Relaxed structures from a DFT study of these cases:
- Cl in place of one Ti atom 2.2 Å below the TiN(100) surface
- Cl in place of one Ti atom 4.2 Å below the TiN(100) surface

They can include metastable forms, forms that only their symmetry keeps from distorting, and reference structures, such as a clean host or a free molecule. Many lattices were held, and may come from another functional. Learned potentials proposed many of the starting structures, and made any amorphous part.

A slab (1 Cl, 48 N and 47 Ti atoms), relaxed in rev-vdW-DF2 with the first 32 atoms held:
96
Lattice="8.4645 0 0 0 8.4645 0 0 0 24.1" pbc="T T F"
N 0 0 5.5
Ti 2.116 0 5.5
N 4.232 0 5.5
Ti 6.348 0 5.5
Ti 0 2.116 5.5
N 2.116 2.116 5.5
Ti 4.232 2.116 5.5
N 6.348 2.116 5.5
N 0 4.232 5.5
Ti 2.116 4.232 5.5
N 4.232 4.232 5.5
Ti 6.348 4.232 5.5
Ti 0 6.348 5.5
N 2.116 6.348 5.5
Ti 4.232 6.348 5.5
N 6.348 6.348 5.5
Ti 0 0 7.616
N 2.116 0 7.616
Ti 4.232 0 7.616
N 6.348 0 7.616
N 0 2.116 7.616
Ti 2.116 2.116 7.616
N 4.232 2.116 7.616
Ti 6.348 2.116 7.616
Ti 0 4.232 7.616
N 2.116 4.232 7.616
Ti 4.232 4.232 7.616
N 6.348 4.232 7.616
N 0 6.348 7.616
Ti 2.116 6.348 7.616
N 4.232 6.348 7.616
Ti 6.348 6.348 7.616
Ti 2.116 0.002 9.731
Ti 6.348 0.007 9.729
Ti 0.002 2.116 9.731
N 2.116 2.116 9.745
Ti 4.23 2.116 9.726
N 6.349 2.116 9.739
Ti 2.116 4.23 9.726
N 4.234 4.234 9.742
Ti 6.348 4.225 9.723
N 8.462 4.234 9.74
Ti 0.007 6.348 9.729
N 2.116 6.349 9.739
Ti 4.225 6.348 9.723
N 6.349 6.349 9.701
N 4.234 8.462 9.74
N 8.463 8.463 9.732
N 6.349 0.004 11.831
N 4.236 2.115 11.824
N 8.46 2.114 11.827
N 2.115 4.235 11.824
N 6.349 4.229 11.827
N 0.004 6.349 11.831
N 4.229 6.349 11.827
Ti 6.348 6.348 11.778
N 2.114 8.46 11.827
Ti 2.115 2.115 11.891
Ti 6.349 2.118 11.858
Ti 4.238 4.238 11.879
Ti 8.459 4.241 11.873
Ti 2.118 6.349 11.858
Ti 4.241 8.459 11.873
Ti 8.455 8.455 11.857
Ti 2.084 0.014 13.942
Ti 0.014 2.084 13.942
Ti 4.213 2.115 13.938
Ti 2.115 4.213 13.937
N 6.353 6.353 13.895
N 2.113 2.113 13.987
N 6.346 2.118 13.965
N 4.239 4.239 13.981
N 8.459 4.24 13.981
Ti 6.349 4.324 13.95
N 2.118 6.345 13.965
Ti 4.324 6.349 13.95
Ti 8.38 6.377 13.956
Ti 6.377 8.38 13.956
N 4.24 8.459 13.981
N 8.459 8.459 14.013
Ti 6.348 2.121 15.935
Ti 8.398 4.294 15.946
Ti 2.121 6.347 15.935
Ti 4.295 8.398 15.946
N 6.333 0.102 16.018
Ti 2.102 2.103 15.963
N 6.351 4.135 16.033
Ti 4.295 4.295 15.95
N 0.102 6.333 16.018
N 4.135 6.351 16.033
N 4.238 2.116 16.092
N 8.455 2.137 16.055
N 2.116 4.238 16.092
N 2.136 8.455 16.054
Ti 8.358 8.357 16.184
Cl 8.445 8.447 18.511

A slab (1 Cl, 48 N and 47 Ti atoms), relaxed in rev-vdW-DF2 with the first 32 atoms held:
96
Lattice="8.4645 0 0 0 8.4645 0 0 0 24.1" pbc="T T F"
N 0 0 5.5
Ti 2.116 0 5.5
N 4.232 0 5.5
Ti 6.348 0 5.5
Ti 0 2.116 5.5
N 2.116 2.116 5.5
Ti 4.232 2.116 5.5
N 6.348 2.116 5.5
N 0 4.232 5.5
Ti 2.116 4.232 5.5
N 4.232 4.232 5.5
Ti 6.348 4.232 5.5
Ti 0 6.348 5.5
N 2.116 6.348 5.5
Ti 4.232 6.348 5.5
N 6.348 6.348 5.5
Ti 0 0 7.616
N 2.116 0 7.616
Ti 4.232 0 7.616
N 6.348 0 7.616
N 0 2.116 7.616
Ti 2.116 2.116 7.616
N 4.232 2.116 7.616
Ti 6.348 2.116 7.616
Ti 0 4.232 7.616
N 2.116 4.232 7.616
Ti 4.232 4.232 7.616
N 6.348 4.232 7.616
N 0 6.348 7.616
Ti 2.116 6.348 7.616
N 4.232 6.348 7.616
Ti 6.348 6.348 7.616
Ti 4.235 2.119 9.633
Ti 0.005 2.113 9.738
N 2.101 2.113 9.722
Ti 2.109 4.238 9.732
N 4.235 4.247 9.72
Ti 6.359 4.231 9.748
Ti 0.008 6.339 9.747
Ti 4.236 6.34 9.735
N 6.353 2.115 9.764
N 0.002 4.226 9.757
N 2.122 6.346 9.757
N 6.351 6.348 9.758
N 0.001 8.461 9.757
Ti 2.113 8.455 9.75
N 4.234 8.461 9.757
Ti 6.359 8.459 9.758
N 4.112 2.244 11.502
Ti 4.217 0.034 11.847
N 8.451 2.101 11.849
N 2.121 4.227 11.833
N 4.247 6.361 11.849
Ti 2.133 2.105 11.865
Ti 6.305 2.129 11.893
Ti 0.002 4.204 11.912
Ti 4.243 4.22 11.865
N 6.358 4.224 11.86
N 0.012 6.335 11.85
Ti 2.143 6.346 11.914
Ti 6.35 6.337 11.921
Ti 0.015 8.461 11.919
N 2.126 8.456 11.863
N 6.359 8.455 11.862
Cl 4.708 1.597 13.524
Ti 0.092 2.083 13.943
Ti 2.198 4.149 13.948
Ti 4.261 6.26 13.944
Ti 6.314 0.023 14.021
N 2.138 2.058 14.05
N 0.063 4.205 14.028
N 4.289 4.207 14.046
Ti 6.387 4.205 13.986
Ti 0.04 6.308 13.958
N 2.142 6.283 14.031
N 6.384 6.338 14.04
N 0.008 8.427 14.039
Ti 2.145 8.42 13.991
N 6.69 2.195 14.291
N 4.151 8.107 14.356
Ti 2.229 2.056 16.003
Ti 4.289 4.119 16
Ti 0.081 4.181 16.004
Ti 2.158 6.259 16.009
Ti 6.392 6.283 16.018
Ti 0.057 8.422 16.015
Ti 6.431 2.095 16.143
N 2.179 4.163 16.13
N 0.107 2.068 16.24
N 6.419 4.191 16.193
N 0.054 6.288 16.165
N 2.147 8.39 16.208
Ti 4.249 8.362 16.188
N 6.405 8.405 16.209
N 4.276 6.224 16.266
N 4.289 2.058 16.374

A slab (1 Cl, 48 N and 47 Ti atoms), relaxed in rev-vdW-DF2 with the first 32 atoms held:
96
Lattice="8.4645 0 0 0 8.4645 0 0 0 24.1" pbc="T T F"
N 0 0 5.5
Ti 2.116 0 5.5
N 4.232 0 5.5
Ti 6.348 0 5.5
Ti 0 2.116 5.5
N 2.116 2.116 5.5
Ti 4.232 2.116 5.5
N 6.348 2.116 5.5
N 0 4.232 5.5
Ti 2.116 4.232 5.5
N 4.232 4.232 5.5
Ti 6.348 4.232 5.5
Ti 0 6.348 5.5
N 2.116 6.348 5.5
Ti 4.232 6.348 5.5
N 6.348 6.348 5.5
Ti 0 0 7.616
N 2.116 0 7.616
Ti 4.232 0 7.616
N 6.348 0 7.616
N 0 2.116 7.616
Ti 2.116 2.116 7.616
N 4.232 2.116 7.616
Ti 6.348 2.116 7.616
Ti 0 4.232 7.616
N 2.116 4.232 7.616
Ti 4.232 4.232 7.616
N 6.348 4.232 7.616
N 0 6.348 7.616
Ti 2.116 6.348 7.616
N 4.232 6.348 7.616
Ti 6.348 6.348 7.616
N 0 0.003 9.742
N 4.232 0.004 9.738
Ti 0 2.117 9.747
N 2.12 2.117 9.737
Ti 4.232 2.113 9.686
N 6.344 2.117 9.737
N 0 4.229 9.743
Ti 2.118 4.235 9.729
N 4.232 4.229 9.737
Ti 6.347 4.235 9.729
Ti 0 6.348 9.745
N 2.119 6.348 9.742
N 6.345 6.348 9.742
Ti 4.232 6.352 9.736
Ti 2.115 8.461 9.725
Ti 6.35 8.461 9.725
N 2.118 0.001 11.813
N 6.346 0.001 11.813
N 0 2.117 11.819
N 4.232 2.115 11.77
N 2.118 4.23 11.821
N 6.346 4.23 11.821
N 0 6.348 11.818
N 4.232 6.35 11.82
Ti 0 0.012 11.874
Ti 4.232 0.071 11.884
Ti 2.163 2.119 11.894
Ti 6.301 2.12 11.894
Ti 0 4.22 11.874
Ti 4.232 4.165 11.879
Ti 2.127 6.344 11.876
Ti 6.337 6.344 11.876
Ti 2.165 0.034 13.911
Ti 6.299 0.034 13.911
Ti 0 2.115 13.898
Ti 2.216 4.194 13.923
Ti 6.248 4.193 13.923
Ti 4.232 6.339 13.912
Ti 0 6.352 13.912
N 0 0.009 13.97
N 2.103 2.118 13.971
N 6.362 2.118 13.971
N 0 4.225 13.967
N 4.232 4.258 13.995
N 2.122 6.345 13.971
N 6.342 6.345 13.971
N 4.232 8.451 13.955
Ti 0 0.029 15.931
Ti 4.232 0.076 15.906
Ti 2.178 2.122 15.915
Ti 6.287 2.122 15.915
Ti 0 4.21 15.919
Ti 2.146 6.347 15.937
Ti 6.319 6.346 15.937
N 2.103 4.231 16.05
N 6.362 4.231 16.05
N 4.232 6.389 16.03
N 2.118 0.007 16.071
N 6.346 0.007 16.071
N 0 2.118 16.078
Ti 4.232 4.168 16.145
N 0 6.35 16.089
N 4.232 2.099 16.178
Cl 4.234 4.402 18.506

A slab (1 Cl, 48 N and 47 Ti atoms), relaxed in rev-vdW-DF2 with the first 32 atoms held:
96
Lattice="8.4645 0 0 0 8.4645 0 0 0 24.1" pbc="T T F"
N 0 0 5.5
Ti 2.116 0 5.5
N 4.232 0 5.5
Ti 6.348 0 5.5
Ti 0 2.116 5.5
N 2.116 2.116 5.5
Ti 4.232 2.116 5.5
N 6.348 2.116 5.5
N 0 4.232 5.5
Ti 2.116 4.232 5.5
N 4.232 4.232 5.5
Ti 6.348 4.232 5.5
Ti 0 6.348 5.5
N 2.116 6.348 5.5
Ti 4.232 6.348 5.5
N 6.348 6.348 5.5
Ti 0 0 7.616
N 2.116 0 7.616
Ti 4.232 0 7.616
N 6.348 0 7.616
N 0 2.116 7.616
Ti 2.116 2.116 7.616
N 4.232 2.116 7.616
Ti 6.348 2.116 7.616
Ti 0 4.232 7.616
N 2.116 4.232 7.616
Ti 4.232 4.232 7.616
N 6.348 4.232 7.616
N 0 6.348 7.616
Ti 2.116 6.348 7.616
N 4.232 6.348 7.616
Ti 6.348 6.348 7.616
N 4.234 0.001 9.741
N 8.463 0.001 9.741
Ti 0.006 2.116 9.726
N 2.116 2.116 9.734
Ti 4.227 2.116 9.726
N 6.348 2.116 9.745
N 4.234 4.231 9.741
Ti 6.349 4.238 9.726
N 8.463 4.231 9.741
N 2.116 6.348 9.681
N 6.348 6.348 9.734
Ti 6.349 8.459 9.726
Ti 2.116 4.272 9.753
Ti 0.039 6.348 9.753
Ti 4.193 6.348 9.753
Ti 2.116 8.425 9.753
N 2.116 0.152 11.779
N 0.002 2.116 11.821
N 4.23 2.116 11.821
N 2.116 4.08 11.778
N 6.348 4.234 11.821
N 4.384 6.348 11.779
N 8.313 6.348 11.778
N 6.348 8.463 11.821
Ti 4.248 0.015 11.87
Ti 8.449 0.016 11.87
Ti 2.116 2.116 11.89
Ti 6.348 2.116 11.884
Ti 4.248 4.217 11.87
Ti 8.449 4.217 11.869
Ti 6.348 6.348 11.89
Cl 2.116 6.348 12.508
Ti 0.002 2.116 13.933
Ti 4.23 2.116 13.933
Ti 6.349 4.234 13.933
Ti 2.116 4.387 13.908
Ti 0.155 6.348 13.908
Ti 4.077 6.348 13.909
Ti 2.116 8.309 13.909
Ti 6.348 8.462 13.933
N 2.116 2.116 14.007
N 6.348 2.116 13.981
N 0.012 4.244 13.995
N 4.22 4.244 13.995
N 6.349 6.348 14.007
N 0.012 8.453 13.995
N 4.22 8.452 13.995
N 2.116 6.348 14.7
Ti 4.246 0.014 15.978
Ti 8.451 0.015 15.978
Ti 2.116 2.116 15.975
Ti 6.348 2.116 15.952
Ti 4.247 4.218 15.978
Ti 8.449 4.217 15.978
Ti 6.349 6.348 15.975
N 6.348 0.004 16.128
N 4.236 2.116 16.128
N 8.46 2.116 16.129
N 6.348 4.228 16.129
N 2.116 0.045 16.235
N 2.116 4.188 16.237
N 4.277 6.348 16.235
N 8.42 6.348 16.237
Ti 2.113 6.346 16.467
